Relaxed structures from a DFT study of these cases:
- trichloro(cyclopentadienyl)hafnium adsorbed on methylated amorphous SiO2 (a model of SiOCH), with 2.8 Si-CH3 and 1.4 OH per nm²
- the reaction O-H* + HfCpCl3 → O-Hf(C5H5)Cl2* + HCl (HfCpCl3 = trichloro(cyclopentadienyl)hafnium) on methylated amorphous SiO2 (a model of SiOCH), with 2.8 Si-CH3 and 1.4 OH per nm²
- the reaction O-H* + HfCpCl3 → O-HfCl3* + CpH (HfCpCl3 = trichloro(cyclopentadienyl)hafnium) on methylated amorphous SiO2 (a model of SiOCH), with 2.8 Si-CH3 and 1.4 OH per nm²

They can include metastable forms and reference structures, such as a clean host or a free molecule. Learned potentials proposed many of the starting structures, and made any amorphous part.

A slab (C9Cl3H25HfO56Si29), relaxed in r2SCAN+rVV10 with the first 34 atoms held:
123
Lattice="12.0481 0 0 -0.1842 12.0409 0 0 0 32.5" pbc="T T F"
H 6.495 8.504 6
H 1.397 2.37 6.221
H 5.891 4.253 6.189
H 11.44 11.547 6.236
O 0.269 11.59 6.618
O 0.771 2.226 6.933
O 8.161 3.645 7.092
H 10.634 4.226 7.212
Si 6.606 3.958 7.436
Si 6.571 8.685 7.449
Si 0.771 0.764 7.654
O 7.192 10.182 7.744
H 2.94 4.14 7.884
Si 9.444 3.98 8.027
O 5.941 2.668 8.148
O 7.549 7.546 8.092
O 5.076 8.57 8.086
O 2.237 0.405 8.21
O 6.488 5.182 8.481
O 9.145 0.083 8.704
O 11.695 0.874 8.784
O 9.067 5.368 8.81
O 3.884 10.753 8.875
O 9.703 2.679 8.951
Si 7.654 6.183 8.968
Si 7.948 10.878 9
Si 3.326 0.06 9.346
Si 10.2 1.178 9.301
Si 4.285 9.267 9.312
O 8.806 9.659 9.647
O 2.968 8.441 9.835
O 6.863 11.426 10.101
O 5.329 9.28 10.562
O 2.308 11.819 10.685
Si 3.006 4.302 9.328
O 3.019 5.898 9.456
O 4.477 1.16 9.66
Si 5.359 2.517 9.665
O 4.368 3.739 9.991
O 1.778 3.623 10.142
O 7.317 6.465 10.518
Si 2.855 7.021 10.575
O 6.54 2.643 10.79
O 10.323 1.091 10.908
Si 9.198 9.494 11.219
O 1.414 6.789 11.285
O 10.664 10.065 11.509
O 11.733 3.251 11.572
O 4.146 7.023 11.571
Si 1.308 3.318 11.666
O 9.025 7.979 11.724
Si 7.08 11.473 11.714
Si 10.467 2.331 11.938
O 9.041 3.154 11.884
Si 4.976 8.391 11.915
Si 7.567 2.424 12.024
Si 7.685 7.092 11.954
Si 2.016 0.3 12.133
O 7.917 0.857 12.054
O 8.17 10.364 12.104
O 1.998 1.932 12.169
O 0.318 11.852 12.344
O 6.418 7.965 12.515
O 1.699 4.575 12.64
Si 1.164 6.118 12.748
O 5.851 11.27 12.743
Si 11.449 10.622 12.803
O 3.988 9.225 12.877
O 8.013 5.964 13.036
O 2.755 11.59 13.227
O 11.702 6.131 13.346
O 0.273 9.36 13.293
O 10.744 1.809 13.438
O 7.028 2.781 13.511
H 9.207 3.896 13.729
O 1.936 7.171 13.734
Si 3.352 10.266 13.946
O 10.453 11.255 13.954
Si 1.135 8.468 14.343
Si 5.934 11.266 14.409
Si 10.238 0.702 14.487
O 9.15 4.261 14.623
Si 8.503 5.766 14.581
H 8.251 10.385 14.714
O 8.685 0.997 14.776
H 7.012 9.142 14.761
O 6.148 0.756 14.909
Si 7.3 1.889 14.883
Si 11.31 6.465 14.934
O 2.259 9.496 14.876
O 9.719 6.793 14.958
O 4.513 10.706 14.955
C 7.249 10.163 15.067
Cl 1.673 1.693 15.322
H 6.222 5.495 15.438
O 0.06 7.849 15.379
H 11.484 4.142 15.655
C 7.108 6.056 15.737
H 6.852 7.117 15.73
O 10.915 0.911 15.989
C 11.852 5.098 16.03
H 0.895 5.056 16.076
H 7.236 10.202 16.159
C 7.2 2.777 16.48
H 6.295 3.382 16.536
H 0.119 10.427 16.491
H 10.258 1.3 16.604
H 8.065 3.401 16.687
H 7.363 5.787 16.762
H 2.659 11.229 16.861
H 11.487 5.228 17.05
H 7.126 2.016 17.26
Hf 0.653 1.358 17.443
C 0.512 10.915 17.369
C 1.848 11.34 17.563
Cl 10.662 2.318 18.424
Cl 1.933 3.076 18.444
C 11.813 11.276 18.514
H 10.755 11.119 18.658
C 1.922 11.966 18.829
H 2.983 0.386 19.257
C 0.636 11.928 19.418
H 0.542 0.323 20.365

A slab (C9Cl3H25HfO56Si29), relaxed in r2SCAN+rVV10 with the first 34 atoms held:
123
Lattice="12.0481 0 0 -0.1842 12.0409 0 0 0 32.5" pbc="T T F"
H 6.495 8.504 6
H 1.397 2.37 6.221
H 5.891 4.253 6.189
H 11.44 11.547 6.236
O 0.269 11.59 6.618
O 0.771 2.226 6.933
O 8.161 3.645 7.092
H 10.634 4.226 7.212
Si 6.606 3.958 7.436
Si 6.571 8.685 7.449
Si 0.771 0.764 7.654
O 7.192 10.182 7.744
H 2.94 4.14 7.884
Si 9.444 3.98 8.027
O 5.941 2.668 8.148
O 7.549 7.546 8.092
O 5.076 8.57 8.086
O 2.237 0.405 8.21
O 6.488 5.182 8.481
O 9.145 0.083 8.704
O 11.695 0.874 8.784
O 9.067 5.368 8.81
O 3.884 10.753 8.875
O 9.703 2.679 8.951
Si 7.654 6.183 8.968
Si 7.948 10.878 9
Si 3.326 0.06 9.346
Si 10.2 1.178 9.301
Si 4.285 9.267 9.312
O 8.806 9.659 9.647
O 2.968 8.441 9.835
O 6.863 11.426 10.101
O 5.329 9.28 10.562
O 2.308 11.819 10.685
Si 3.013 4.301 9.331
O 3.013 5.896 9.468
O 4.474 1.163 9.663
Si 5.366 2.516 9.67
O 4.38 3.744 9.99
O 1.796 3.609 10.151
O 7.31 6.464 10.517
Si 2.85 7.024 10.582
O 6.535 2.633 10.811
O 10.327 1.088 10.904
Si 9.204 9.482 11.212
O 1.41 6.794 11.295
O 10.681 10.033 11.476
O 11.728 3.26 11.552
O 4.137 7.033 11.583
Si 1.3 3.322 11.669
O 9.023 7.969 11.72
Si 7.095 11.468 11.713
Si 10.47 2.329 11.933
O 9.043 3.154 11.878
Si 4.973 8.398 11.918
Si 7.579 2.413 12.036
Si 7.68 7.091 11.953
Si 2.006 0.299 12.129
O 7.936 0.849 12.051
O 8.175 10.351 12.097
O 1.974 1.932 12.201
O 0.315 11.842 12.338
O 6.414 7.966 12.516
O 1.689 4.578 12.647
O 5.865 11.278 12.747
Si 1.16 6.125 12.761
Si 11.437 10.609 12.782
O 3.988 9.246 12.878
O 8.004 5.963 13.037
O 2.741 11.612 13.247
O 0.286 9.361 13.277
O 10.763 1.808 13.422
O 11.7 6.132 13.362
O 7.068 2.747 13.541
H 9.231 3.894 13.724
O 1.933 7.179 13.747
O 10.406 11.234 13.882
Si 3.352 10.281 13.951
Si 1.131 8.485 14.348
Si 5.96 11.249 14.409
Si 10.308 0.689 14.503
O 9.177 4.27 14.613
Si 8.503 5.761 14.577
H 7.019 9.105 14.732
H 8.259 10.352 14.714
O 8.749 0.96 14.802
O 6.209 0.73 14.95
Si 7.383 1.853 14.906
Si 11.301 6.486 14.943
O 2.26 9.512 14.886
O 9.707 6.801 14.962
O 4.518 10.731 14.954
C 7.254 10.121 15.055
H 6.24 5.407 15.446
O 0.052 7.868 15.38
Cl 2.093 1.972 15.524
C 7.099 6.015 15.732
H 6.792 7.063 15.702
H 12.023 1.166 15.847
H 11.443 4.178 15.79
O 11.104 0.877 15.893
H 0.896 5.085 16.059
C 11.852 5.147 16.073
H 7.237 10.145 16.148
C 7.291 2.742 16.508
H 6.368 3.314 16.611
H 8.142 3.396 16.676
H 7.363 5.78 16.764
H 5.098 0.594 16.954
H 2.637 11.241 16.997
H 11.554 5.359 17.102
H 7.297 1.971 17.284
C 4.407 0.55 17.783
Hf 2.609 2.232 17.807
C 3.006 11.863 17.799
Cl 3.81 4.238 17.861
Cl 0.562 2.724 18.81
C 2.543 0.077 19.028
C 4.517 1.242 19.013
H 5.321 1.903 19.299
H 1.395 11.739 19.33
C 3.36 0.961 19.78
H 3.125 1.363 20.754

A slab (C9Cl3H25HfO56Si29), relaxed in r2SCAN+rVV10 with the first 34 atoms held:
123
Lattice="12.0481 0 0 -0.1842 12.0409 0 0 0 32.5" pbc="T T F"
H 6.495 8.504 6
H 1.397 2.37 6.221
H 5.891 4.253 6.189
H 11.44 11.547 6.236
O 0.269 11.59 6.618
O 0.771 2.226 6.933
O 8.161 3.645 7.092
H 10.634 4.226 7.212
Si 6.606 3.958 7.436
Si 6.571 8.685 7.449
Si 0.771 0.764 7.654
O 7.192 10.182 7.744
H 2.94 4.14 7.884
Si 9.444 3.98 8.027
O 5.941 2.668 8.148
O 7.549 7.546 8.092
O 5.076 8.57 8.086
O 2.237 0.405 8.21
O 6.488 5.182 8.481
O 9.145 0.083 8.704
O 11.695 0.874 8.784
O 9.067 5.368 8.81
O 3.884 10.753 8.875
O 9.703 2.679 8.951
Si 7.654 6.183 8.968
Si 7.948 10.878 9
Si 3.326 0.06 9.346
Si 10.2 1.178 9.301
Si 4.285 9.267 9.312
O 8.806 9.659 9.647
O 2.968 8.441 9.835
O 6.863 11.426 10.101
O 5.329 9.28 10.562
O 2.308 11.819 10.685
Si 3.008 4.304 9.326
O 3.025 5.899 9.452
O 4.476 1.16 9.659
Si 5.357 2.516 9.663
O 4.369 3.739 9.991
O 1.779 3.624 10.136
O 7.316 6.462 10.518
Si 2.853 7.02 10.572
O 6.536 2.633 10.789
O 10.321 1.096 10.907
Si 9.196 9.495 11.221
O 1.408 6.782 11.271
O 10.658 10.067 11.53
O 11.729 3.261 11.557
O 4.141 7.024 11.573
Si 1.305 3.32 11.659
O 9.023 7.978 11.722
Si 7.08 11.476 11.714
Si 10.457 2.348 11.924
O 9.028 3.166 11.866
Si 4.977 8.389 11.913
Si 7.564 2.425 12.021
Si 7.686 7.089 11.953
Si 2.009 0.296 12.133
O 7.922 0.858 12.065
O 8.159 10.357 12.102
O 1.989 1.93 12.16
O 0.314 11.85 12.358
O 6.417 7.957 12.515
O 1.702 4.576 12.633
Si 1.16 6.12 12.739
O 5.847 11.283 12.739
Si 11.426 10.637 12.832
O 3.997 9.23 12.877
O 8.019 5.959 13.033
O 2.747 11.586 13.233
O 11.699 6.104 13.34
O 10.717 1.847 13.43
O 0.235 9.377 13.353
O 7.017 2.785 13.506
O 1.922 7.188 13.714
H 9.208 3.878 13.763
Si 3.353 10.261 13.948
O 10.415 11.301 13.946
Si 1.122 8.471 14.369
Si 5.937 11.272 14.403
Si 10.234 0.746 14.499
Si 8.494 5.764 14.581
O 9.105 4.245 14.652
H 7.046 9.162 14.735
H 8.265 10.426 14.721
O 8.69 1.057 14.825
O 6.146 0.763 14.912
Si 7.287 1.912 14.887
Si 11.315 6.43 14.93
O 2.277 9.477 14.882
O 9.725 6.767 14.959
O 4.517 10.713 14.953
C 7.261 10.182 15.058
Cl 1.685 1.822 15.269
H 6.201 5.541 15.416
O 0.081 7.786 15.395
H 11.45 4.092 15.677
C 7.092 6.09 15.722
H 6.853 7.155 15.697
O 10.999 0.985 15.943
H 0.883 4.984 16.037
C 11.84 5.049 16.022
H 7.24 10.207 16.15
C 7.117 2.809 16.478
H 6.213 3.42 16.491
H 4.028 0.808 16.579
H 10.506 1.552 16.558
H 7.97 3.438 16.718
H 7.328 5.83 16.754
H 11.504 5.21 17.048
Cl -0.108 10.531 16.982
Hf 0.942 0.69 17.226
H 7.008 2.05 17.257
H 2.927 10.484 17.401
C 3.436 0.637 17.465
C 2.771 11.428 17.9
H 3.108 2.692 18.265
C 2.948 1.628 18.352
Cl 11.512 2.101 18.52
C 2.004 11.639 19.077
C 2.202 0.977 19.364
H 1.481 10.877 19.633
H 1.694 1.459 20.182

A slab (C9Cl3H25HfO56Si29), relaxed in r2SCAN+rVV10 with the first 34 atoms held:
123
Lattice="12.0481 0 0 -0.1842 12.0409 0 0 0 32.5" pbc="T T F"
H 6.495 8.504 6
H 1.397 2.37 6.221
H 5.891 4.253 6.189
H 11.44 11.547 6.236
O 0.269 11.59 6.618
O 0.771 2.226 6.933
O 8.161 3.645 7.092
H 10.634 4.226 7.212
Si 6.606 3.958 7.436
Si 6.571 8.685 7.449
Si 0.771 0.764 7.654
O 7.192 10.182 7.744
H 2.94 4.14 7.884
Si 9.444 3.98 8.027
O 5.941 2.668 8.148
O 7.549 7.546 8.092
O 5.076 8.57 8.086
O 2.237 0.405 8.21
O 6.488 5.182 8.481
O 9.145 0.083 8.704
O 11.695 0.874 8.784
O 9.067 5.368 8.81
O 3.884 10.753 8.875
O 9.703 2.679 8.951
Si 7.654 6.183 8.968
Si 7.948 10.878 9
Si 3.326 0.06 9.346
Si 10.2 1.178 9.301
Si 4.285 9.267 9.312
O 8.806 9.659 9.647
O 2.968 8.441 9.835
O 6.863 11.426 10.101
O 5.329 9.28 10.562
O 2.308 11.819 10.685
Si 3.014 4.298 9.333
O 3.011 5.893 9.471
O 4.473 1.164 9.665
Si 5.368 2.516 9.669
O 4.383 3.745 9.991
O 1.805 3.596 10.16
O 7.304 6.47 10.514
Si 2.853 7.024 10.585
O 6.544 2.635 10.801
O 10.331 1.085 10.904
Si 9.208 9.479 11.209
O 1.418 6.783 11.304
O 10.693 10.018 11.462
O 11.738 3.25 11.567
O 4.141 7.034 11.584
Si 1.309 3.314 11.678
O 9.019 7.968 11.719
Si 7.1 11.468 11.713
Si 10.476 2.319 11.942
O 9.053 3.149 11.886
Si 4.97 8.404 11.92
O 7.938 0.851 12.047
Si 7.582 2.416 12.031
Si 7.671 7.095 11.951
Si 2.014 0.292 12.134
O 8.192 10.36 12.095
O 1.98 1.927 12.229
O 0.324 11.828 12.337
O 6.412 7.978 12.517
O 1.703 4.567 12.659
O 5.875 11.27 12.747
Si 1.176 6.116 12.772
Si 11.45 10.587 12.767
O 3.976 9.254 12.868
O 7.986 5.962 13.03
O 0.3 9.343 13.263
O 2.749 11.625 13.265
O 10.773 1.783 13.427
O 11.716 6.116 13.372
O 7.055 2.756 13.526
H 9.222 3.921 13.714
O 1.949 7.171 13.754
O 10.417 11.207 13.872
Si 3.358 10.282 13.962
Si 1.145 8.477 14.348
Si 5.971 11.25 14.412
Si 10.289 0.656 14.489
O 9.17 4.291 14.606
Si 8.498 5.784 14.57
H 7.036 9.117 14.746
H 8.278 10.36 14.711
O 8.743 0.98 14.783
O 6.204 0.738 14.934
Si 7.373 1.867 14.895
Si 11.29 6.497 14.939
O 9.704 6.836 14.918
O 2.261 9.513 14.885
O 4.538 10.713 14.951
H 3.824 1.965 15.104
C 7.274 10.135 15.06
O 0.057 7.869 15.375
H 6.238 5.487 15.454
H 1.237 2.545 15.557
C 7.118 6.062 15.741
H 6.841 7.118 15.731
H 11.349 4.205 15.827
O 11.056 0.816 15.902
H 11.931 0.432 16
C 3.256 1.692 15.98
H 0.826 5.087 16.108
C 11.784 5.165 16.102
C 1.89 1.99 16.216
H 7.263 10.165 16.153
Cl 3.645 4.968 16.348
C 7.281 2.781 16.476
H 6.414 3.441 16.515
H 8.175 3.367 16.672
H 7.382 5.802 16.767
C 3.752 0.998 17.104
H 11.477 5.408 17.121
H 4.764 0.649 17.228
H 7.168 2.046 17.275
C 1.541 1.466 17.488
Hf 3.157 3.279 17.9
C 2.696 0.862 18.04
H 0.577 1.556 17.965
H 2.768 0.397 19.012
Cl 5.015 3.158 19.308
Cl 1.505 4.197 19.267

A slab (C9Cl3H25HfO56Si29), relaxed in r2SCAN+rVV10 with the first 34 atoms held:
123
Lattice="12.0481 0 0 -0.1842 12.0409 0 0 0 32.5" pbc="T T F"
H 6.495 8.504 6
H 1.397 2.37 6.221
H 5.891 4.253 6.189
H 11.44 11.547 6.236
O 0.269 11.59 6.618
O 0.771 2.226 6.933
O 8.161 3.645 7.092
H 10.634 4.226 7.212
Si 6.606 3.958 7.436
Si 6.571 8.685 7.449
Si 0.771 0.764 7.654
O 7.192 10.182 7.744
H 2.94 4.14 7.884
Si 9.444 3.98 8.027
O 5.941 2.668 8.148
O 7.549 7.546 8.092
O 5.076 8.57 8.086
O 2.237 0.405 8.21
O 6.488 5.182 8.481
O 9.145 0.083 8.704
O 11.695 0.874 8.784
O 9.067 5.368 8.81
O 3.884 10.753 8.875
O 9.703 2.679 8.951
Si 7.654 6.183 8.968
Si 7.948 10.878 9
Si 3.326 0.06 9.346
Si 10.2 1.178 9.301
Si 4.285 9.267 9.312
O 8.806 9.659 9.647
O 2.968 8.441 9.835
O 6.863 11.426 10.101
O 5.329 9.28 10.562
O 2.308 11.819 10.685
Si 3.013 4.298 9.332
O 3.009 5.892 9.473
O 4.473 1.164 9.663
Si 5.366 2.516 9.669
O 4.382 3.745 9.99
O 1.802 3.596 10.153
O 7.305 6.465 10.516
Si 2.848 7.025 10.584
O 6.537 2.633 10.807
O 10.325 1.085 10.904
Si 9.202 9.48 11.212
O 1.408 6.794 11.295
O 11.727 3.256 11.547
O 10.683 10.021 11.477
O 4.134 7.035 11.586
Si 1.297 3.316 11.669
O 9.015 7.967 11.721
Si 7.095 11.469 11.714
Si 10.467 2.328 11.932
O 9.044 3.156 11.871
Si 4.969 8.404 11.919
Si 7.58 2.417 12.032
Si 7.671 7.091 11.953
Si 1.999 0.295 12.128
O 7.933 0.851 12.055
O 8.182 10.357 12.097
O 1.964 1.929 12.22
O 0.307 11.834 12.326
O 6.408 7.969 12.518
O 1.683 4.574 12.646
O 5.867 11.268 12.744
Si 1.154 6.121 12.757
Si 11.441 10.596 12.779
O 3.978 9.26 12.862
O 7.991 5.961 13.036
O 0.296 9.354 13.273
O 2.721 11.624 13.268
O 10.761 1.807 13.42
O 11.691 6.131 13.352
O 7.073 2.763 13.534
H 9.219 3.9 13.746
O 1.93 7.163 13.75
O 10.416 11.219 13.891
Si 3.349 10.283 13.953
Si 1.138 8.476 14.349
Si 5.961 11.251 14.411
Si 10.321 0.681 14.496
O 9.151 4.279 14.632
Si 8.49 5.775 14.578
H 7.023 9.113 14.747
H 8.261 10.361 14.726
O 8.77 0.994 14.809
O 6.221 0.74 14.917
Si 7.39 1.866 14.898
Si 11.29 6.493 14.93
O 9.699 6.815 14.945
O 2.274 9.491 14.876
O 4.517 10.742 14.943
C 7.255 10.13 15.066
H 1.782 1.344 15.396
H 6.209 5.504 15.435
O 0.047 7.866 15.373
H 11.419 4.18 15.747
C 7.096 6.062 15.739
H 6.84 7.123 15.74
O 11.196 0.898 15.833
H 4.401 1.614 15.921
H 0.869 5.076 16.059
C 11.826 5.142 16.055
C 2.212 1.851 16.246
H 7.228 10.164 16.158
H 11.646 0.157 16.26
C 3.589 2.007 16.516
C 7.255 2.766 16.49
H 6.403 3.445 16.493
H 8.153 3.327 16.732
H 7.352 5.786 16.763
H 11.508 5.345 17.081
H 7.087 2.013 17.265
C 1.481 2.447 17.306
H 0.406 2.46 17.391
Cl 0.933 11.003 17.497
C 3.713 2.704 17.746
H 4.639 2.949 18.245
C 2.41 2.987 18.224
Hf 2.696 0.533 18.288
Cl 4.579 11.491 18.296
H 2.17 3.489 19.148
Cl 2.158 0.736 20.549

A slab (C9Cl3H25HfO56Si29), relaxed in r2SCAN+rVV10 with the first 34 atoms held:
123
Lattice="12.0481 0 0 -0.1842 12.0409 0 0 0 32.5" pbc="T T F"
H 6.495 8.504 6
H 1.397 2.37 6.221
H 5.891 4.253 6.189
H 11.44 11.547 6.236
O 0.269 11.59 6.618
O 0.771 2.226 6.933
O 8.161 3.645 7.092
H 10.634 4.226 7.212
Si 6.606 3.958 7.436
Si 6.571 8.685 7.449
Si 0.771 0.764 7.654
O 7.192 10.182 7.744
H 2.94 4.14 7.884
Si 9.444 3.98 8.027
O 5.941 2.668 8.148
O 7.549 7.546 8.092
O 5.076 8.57 8.086
O 2.237 0.405 8.21
O 6.488 5.182 8.481
O 9.145 0.083 8.704
O 11.695 0.874 8.784
O 9.067 5.368 8.81
O 3.884 10.753 8.875
O 9.703 2.679 8.951
Si 7.654 6.183 8.968
Si 7.948 10.878 9
Si 3.326 0.06 9.346
Si 10.2 1.178 9.301
Si 4.285 9.267 9.312
O 8.806 9.659 9.647
O 2.968 8.441 9.835
O 6.863 11.426 10.101
O 5.329 9.28 10.562
O 2.308 11.819 10.685
Si 3.022 4.3 9.33
O 3.015 5.894 9.471
O 4.47 1.165 9.66
Si 5.367 2.512 9.671
O 4.391 3.748 9.99
O 1.81 3.593 10.146
O 7.313 6.461 10.518
Si 2.849 7.025 10.583
O 6.53 2.607 10.82
O 10.331 1.093 10.902
Si 9.206 9.479 11.21
O 1.404 6.791 11.288
O 11.73 3.278 11.527
O 10.685 10.035 11.472
O 4.134 7.036 11.586
Si 1.304 3.321 11.662
O 9.026 7.967 11.717
Si 7.098 11.466 11.715
O 9.03 3.168 11.838
Si 10.461 2.362 11.896
Si 4.969 8.405 11.922
Si 7.582 2.406 12.041
Si 7.679 7.091 11.955
Si 2.015 0.295 12.136
O 7.953 0.841 12.075
O 8.183 10.351 12.095
O 1.959 1.93 12.215
O 0.322 11.837 12.359
O 6.412 7.968 12.513
O 1.693 4.576 12.639
O 5.871 11.266 12.743
Si 1.159 6.122 12.755
Si 11.431 10.607 12.781
O 3.98 9.253 12.873
O 8.01 5.973 13.046
O 0.248 9.359 13.316
O 2.752 11.62 13.255
O 10.739 1.845 13.391
O 11.707 6.12 13.372
O 7.106 2.75 13.55
O 1.936 7.181 13.729
H 9.201 3.907 13.757
O 10.379 11.26 13.863
Si 3.361 10.287 13.967
Si 1.139 8.477 14.352
Si 5.978 11.237 14.41
Si 10.302 0.724 14.456
O 9.162 4.29 14.642
Si 8.506 5.79 14.593
H 7.113 9.109 14.638
H 8.294 10.402 14.761
O 6.271 0.711 14.93
O 8.814 1.046 14.936
Si 7.383 1.884 14.945
O 2.265 9.502 14.879
Si 11.314 6.469 14.958
O 9.726 6.818 14.964
C 7.285 10.108 15.038
O 4.545 10.713 14.952
O 0.08 7.844 15.397
H 0.245 0.87 15.467
H 6.244 5.484 15.474
O 11.343 0.897 15.727
C 7.108 6.092 15.741
H 6.811 7.141 15.678
H 11.389 4.165 15.814
H 0.881 5.016 16.056
C 11.841 5.118 16.084
H 7.212 10.058 16.127
H 10.609 10.129 16.213
C 7.142 2.819 16.494
H 6.177 3.327 16.477
Cl 1.898 0.546 16.666
H 7.93 3.532 16.706
H 7.374 5.887 16.778
H 11.562 5.342 17.115
H 7.118 2.09 17.306
C 10.771 10.339 17.259
H 0.831 9.688 17.56
H 8.841 11.248 17.904
Hf 11.856 0.538 17.971
C -0.08 10.094 17.973
Cl 10.142 2.177 18.156
C 9.837 10.914 18.151
C 11.771 10.511 19.309
C 10.455 11.024 19.42
Cl 0.998 1.434 19.799
H 0.458 10.485 20.097
H 10.016 11.456 20.306

A slab (C4H20O56Si29), relaxed in r2SCAN+rVV10 with the first 34 atoms held:
109
Lattice="12.0481 0 0 -0.1842 12.0409 0 0 0 32.5" pbc="T T F"
H 6.495 8.504 6
H 1.397 2.37 6.221
H 5.891 4.253 6.189
H 11.44 11.547 6.236
O 0.269 11.59 6.618
O 0.771 2.226 6.933
O 8.161 3.645 7.092
H 10.634 4.226 7.212
Si 6.606 3.958 7.436
Si 6.571 8.685 7.449
Si 0.771 0.764 7.654
O 7.192 10.182 7.744
H 2.94 4.14 7.884
Si 9.444 3.98 8.027
O 5.941 2.668 8.148
O 7.549 7.546 8.092
O 5.076 8.57 8.086
O 2.237 0.405 8.21
O 6.488 5.182 8.481
O 9.145 0.083 8.704
O 11.695 0.874 8.784
O 9.067 5.368 8.81
O 3.884 10.753 8.875
O 9.703 2.679 8.951
Si 7.654 6.183 8.968
Si 7.948 10.878 9
Si 3.326 0.06 9.346
Si 10.2 1.178 9.301
Si 4.285 9.267 9.312
O 8.806 9.659 9.647
O 2.968 8.441 9.835
O 6.863 11.426 10.101
O 5.329 9.28 10.562
O 2.308 11.819 10.685
Si 3.015 4.299 9.331
O 3.013 5.893 9.467
O 4.473 1.163 9.661
Si 5.365 2.514 9.669
O 4.383 3.745 9.99
O 1.802 3.599 10.151
O 7.307 6.463 10.516
Si 2.851 7.023 10.58
O 6.535 2.625 10.808
O 10.322 1.087 10.904
Si 9.204 9.482 11.212
O 1.408 6.793 11.288
O 11.726 3.261 11.541
O 10.682 10.028 11.48
O 4.137 7.032 11.582
Si 1.298 3.315 11.667
O 9.019 7.968 11.719
Si 7.092 11.466 11.714
Si 10.464 2.336 11.924
O 9.037 3.157 11.865
Si 4.968 8.402 11.919
Si 7.577 2.413 12.035
Si 7.675 7.091 11.951
Si 2.006 0.293 12.134
O 7.93 0.846 12.069
O 8.179 10.353 12.096
O 1.966 1.928 12.213
O 0.314 11.832 12.335
O 6.409 7.964 12.517
O 1.681 4.575 12.645
O 5.862 11.259 12.74
Si 1.155 6.124 12.75
Si 11.434 10.605 12.787
O 3.975 9.247 12.869
O 8.005 5.961 13.033
O 11.692 6.132 13.349
O 0.269 9.354 13.294
O 2.738 11.614 13.259
O 10.752 1.823 13.417
O 7.073 2.766 13.536
O 1.927 7.171 13.742
H 9.202 3.882 13.757
O 10.394 11.239 13.878
Si 3.353 10.279 13.959
Si 1.134 8.479 14.353
Si 5.964 11.243 14.406
Si 10.317 0.692 14.492
O 9.162 4.278 14.637
Si 8.496 5.774 14.576
H 7.07 9.117 14.698
H 8.281 10.39 14.725
O 6.227 0.727 14.917
O 8.781 1.036 14.852
Si 7.37 1.87 14.906
Si 11.299 6.482 14.929
O 2.265 9.497 14.882
O 4.533 10.711 14.948
O 9.708 6.805 14.958
C 7.276 10.13 15.046
H 6.224 5.468 15.429
O 0.061 7.846 15.386
H 11.465 4.154 15.659
C 7.09 6.062 15.72
H 6.803 7.115 15.674
O 11.258 0.765 15.808
C 11.833 5.108 16.033
H 0.876 5.075 16.082
H 7.241 10.132 16.138
H 11.226 1.566 16.333
C 7.197 2.779 16.49
H 6.268 3.349 16.517
H 8.029 3.445 16.699
H 7.341 5.834 16.756
H 11.46 5.256 17.049
H 7.14 2.026 17.279

A slab (C4H20O56Si29), relaxed in r2SCAN+rVV10 with the first 34 atoms held:
109
Lattice="12.0481 0 0 -0.1842 12.0409 0 0 0 32.5" pbc="T T F"
H 6.495 8.504 6
H 1.397 2.37 6.221
H 5.891 4.253 6.189
H 11.44 11.547 6.236
O 0.269 11.59 6.618
O 0.771 2.226 6.933
O 8.161 3.645 7.092
H 10.634 4.226 7.212
Si 6.606 3.958 7.436
Si 6.571 8.685 7.449
Si 0.771 0.764 7.654
O 7.192 10.182 7.744
H 2.94 4.14 7.884
Si 9.444 3.98 8.027
O 5.941 2.668 8.148
O 7.549 7.546 8.092
O 5.076 8.57 8.086
O 2.237 0.405 8.21
O 6.488 5.182 8.481
O 9.145 0.083 8.704
O 11.695 0.874 8.784
O 9.067 5.368 8.81
O 3.884 10.753 8.875
O 9.703 2.679 8.951
Si 7.654 6.183 8.968
Si 7.948 10.878 9
Si 3.326 0.06 9.346
Si 10.2 1.178 9.301
Si 4.285 9.267 9.312
O 8.806 9.659 9.647
O 2.968 8.441 9.835
O 6.863 11.426 10.101
O 5.329 9.28 10.562
O 2.308 11.819 10.685
Si 3.015 4.297 9.332
O 3.01 5.891 9.471
O 4.473 1.164 9.663
Si 5.368 2.514 9.671
O 4.384 3.745 9.99
O 1.802 3.595 10.152
O 7.306 6.465 10.516
Si 2.849 7.024 10.582
O 6.537 2.625 10.811
O 10.325 1.085 10.903
Si 9.203 9.479 11.21
O 1.408 6.795 11.293
O 11.727 3.257 11.547
O 10.684 10.023 11.47
O 4.136 7.033 11.583
Si 1.299 3.316 11.668
O 9.018 7.967 11.72
Si 7.094 11.465 11.715
Si 10.469 2.326 11.932
O 9.043 3.151 11.876
Si 4.967 8.403 11.919
Si 7.579 2.41 12.04
Si 7.672 7.092 11.953
Si 2.007 0.295 12.131
O 7.934 0.845 12.064
O 8.182 10.354 12.096
O 1.965 1.929 12.219
O 0.318 11.83 12.332
O 6.408 7.968 12.517
O 1.688 4.575 12.643
O 5.865 11.261 12.744
Si 1.16 6.123 12.756
Si 11.438 10.597 12.774
O 3.971 9.25 12.867
O 7.998 5.965 13.036
O 0.28 9.349 13.277
O 2.734 11.622 13.265
O 10.766 1.8 13.418
O 11.7 6.129 13.359
O 7.073 2.756 13.541
H 9.211 3.895 13.737
O 1.936 7.171 13.745
O 10.415 11.228 13.881
Si 3.353 10.282 13.957
Si 1.135 8.477 14.346
Si 5.965 11.245 14.411
Si 10.316 0.684 14.502
O 9.165 4.279 14.623
Si 8.5 5.772 14.577
H 7.045 9.107 14.719
H 8.272 10.364 14.718
O 8.78 1.013 14.842
O 6.229 0.726 14.929
Si 7.38 1.865 14.913
Si 11.3 6.482 14.939
O 2.256 9.509 14.882
O 4.529 10.715 14.949
O 9.71 6.809 14.955
C 7.267 10.122 15.052
H 6.223 5.485 15.43
O 0.058 7.858 15.381
C 7.102 6.056 15.733
H 6.836 7.114 15.719
H 11.424 4.169 15.772
O 11.152 0.847 15.878
H 12.002 0.411 15.953
H 0.879 5.064 16.065
C 11.836 5.133 16.067
H 7.244 10.138 16.144
C 7.238 2.773 16.498
H 6.34 3.39 16.531
H 8.107 3.391 16.707
H 7.354 5.793 16.76
H 11.525 5.343 17.093
H 7.149 2.019 17.284
